Relaxed structures: V3Si on InGaP2(001)

The contact is strained to fit the semiconductor's face, in one or more orientations, and the learned potential PET-MAD chose the terminations. DFT then relaxed each cell, with the semiconductor's middle held.

A periodic cell with two interfaces (Ga24In24P55Si18V73), relaxed in r2SCAN:
194
Lattice="8.0041 0 0 0 12.0061 0 -0.8546 -2.0244 36.5868" pbc="T T T"
P 2.001 0 0
P 6.003 0 0
P 2.001 4.002 0
P 6.003 4.002 0
P 2.001 8.004 0
P 6.003 8.004 0
In 2.001 2.001 1.549
In 6.003 2.001 1.549
In 2.001 6.003 1.549
In 6.003 6.003 1.549
In 2.001 10.005 1.549
In 6.003 10.005 1.549
P 0 2.001 3.098
P 4.002 2.001 3.098
P 0 6.003 3.098
P 4.002 6.003 3.098
P 0 10.005 3.098
P 4.002 10.005 3.098
Ga 0 0 4.406
Ga 4.002 0 4.406
Ga 0 4.002 4.406
Ga 4.002 4.002 4.406
Ga 0 8.004 4.406
Ga 4.002 8.004 4.406
P 1.993 0.012 5.711
P 2 3.986 5.685
P 6.008 4.014 5.737
P 2.008 8.026 5.681
P 5.991 8.005 5.716
P 5.998 -0.013 5.765
In 2.057 6.005 7.18
In 2.006 10.017 7.247
In 2.005 2.009 7.268
In 5.984 2.018 7.31
In 5.972 6.027 7.302
In 5.907 9.963 7.328
P 0.065 6.051 8.707
P 3.964 2.088 8.832
P 3.96 6.106 8.841
P -0.008 9.809 8.795
P 0.02 1.956 8.885
P 3.909 10.028 8.93
Ga 0.615 7.882 10.13
Ga 0.062 -0.378 10.2
Ga 4.029 0.091 10.209
Ga 3.688 4.119 10.159
Ga 3.334 8.022 10.22
Ga 0.276 4.332 10.267
V 0.458 1.945 11.205
P 5.999 4.615 11.294
P 6.366 1.858 12.241
P 2.563 1.965 12.248
P 0.02 6.214 12.227
P 5.318 10.108 12.244
P 3.727 6.112 12.271
P 1.136 10.028 12.266
V 1.836 4.369 12.433
V 1.949 7.727 12.44
V 7.281 -0.384 12.637
V 7.123 8.541 12.647
V 4.434 0.361 12.655
V 4.487 3.539 12.67
V 7.184 3.973 13.436
V 5.877 6.023 13.394
V 4.555 8.073 13.48
V 3.195 10.053 13.546
V 1.825 0.023 13.557
V 0.471 2.003 13.664
V 3.229 2.509 14.446
V 3.102 5.505 14.378
V 0.624 6.545 14.39
V 0.435 9.505 14.423
V 5.765 1.536 14.465
V 5.922 10.524 14.48
Si 1.179 4.018 15.141
Si 5.172 4.058 15.14
Si 2.529 8.05 15.145
Si -0.172 0.017 15.213
Si 3.847 -0.007 15.198
Si 6.527 7.991 15.155
V 7.155 5.517 15.919
V 4.543 6.524 15.931
V 1.823 1.5 15.995
V 7.183 2.545 15.968
V 4.487 9.52 15.967
V 1.875 10.515 15.979
V 1.84 6.021 16.73
V 4.509 2.029 16.768
V 3.171 4.034 16.831
V 0.525 8.016 16.835
V 7.183 10.008 16.778
V 5.839 0.011 16.875
V 0.487 3.549 17.643
V 5.864 4.516 17.631
V 5.833 7.544 17.628
V 3.168 -0.463 17.675
V 0.532 0.495 17.675
V 3.209 8.501 17.657
Si 2.511 2.029 18.44
Si 6.508 2.023 18.437
Si -0.159 6.027 18.412
Si 3.85 6.029 18.414
Si 1.187 10.022 18.448
Si 5.183 10.014 18.449
V 7.166 -0.475 19.222
V 4.53 0.494 19.227
V 4.489 3.556 19.204
V 1.862 4.509 19.194
V 1.82 7.541 19.207
V 7.206 8.509 19.222
V 1.854 0.018 20.032
V 7.181 4.031 19.99
V 4.512 8.026 20.024
V 0.505 2.011 20.101
V 5.849 6.038 20.09
V 3.187 10.022 20.142
V 5.806 1.517 20.913
V 3.209 2.52 20.897
V 3.156 5.529 20.89
V 0.555 6.531 20.9
V 0.492 9.531 20.916
V 5.87 10.52 20.923
Si -0.159 -0.006 21.698
Si 3.852 0.035 21.731
Si 1.184 4.042 21.669
Si 5.177 4.007 21.675
Si 2.509 8.01 21.72
Si 6.523 8.051 21.691
V 1.759 1.511 22.448
V 7.257 2.528 22.406
V 7.107 5.52 22.401
V 4.601 6.543 22.448
V 4.416 9.5 22.511
V 1.947 10.547 22.513
V 4.511 2.028 23.316
V 3.177 4.023 23.301
V 1.852 6.019 23.306
V 7.183 10.025 23.279
V 5.857 0.043 23.403
V 0.507 8.002 23.398
V 0.431 0.483 24.196
V 0.592 3.641 24.18
V 5.77 4.411 24.19
V 5.938 7.563 24.188
V 3.243 -0.384 24.301
V 3.117 8.426 24.302
P 2.446 2.028 24.611
P 6.636 2.131 24.644
P -0.271 5.911 24.64
P 3.912 6.015 24.608
P 5.166 9.927 24.691
P 1.196 10.121 24.695
In 1.061 7.882 26.342
In 5.253 0.13 26.359
In 5.162 4.066 26.741
In 1.199 0.103 26.777
In 1.135 3.907 26.753
In 5.091 7.901 26.765
P 3.284 -0.013 28.178
P 7.089 -0.021 28.195
P 3.012 7.973 28.174
P 7.213 7.979 28.178
P 3.153 3.975 28.293
P 7.148 3.973 28.368
Ga 3.146 9.984 29.512
Ga 7.145 9.978 29.525
Ga 3.163 1.954 29.564
Ga 7.134 1.956 29.591
Ga 3.139 5.999 29.561
Ga 7.169 5.999 29.58
P 1.147 9.996 30.843
P 5.143 9.966 30.846
P 1.153 1.959 30.869
P 5.14 1.969 30.89
P 1.157 5.989 30.884
P 5.148 6 30.865
In 1.146 -0.023 32.422
In 5.148 -0.023 32.422
In 1.146 3.979 32.422
In 5.148 3.979 32.422
In 1.146 7.981 32.422
In 5.148 7.981 32.422
P 3.147 -0.023 33.971
P 7.149 -0.023 33.971
P 3.147 3.979 33.971
P 7.149 3.979 33.971
P 3.147 7.981 33.971
P 7.149 7.981 33.971
Ga 3.147 1.978 35.279
Ga 7.149 1.978 35.279
Ga 3.147 5.98 35.279
Ga 7.149 5.98 35.279
Ga 3.147 9.982 35.279
Ga 7.149 9.982 35.279
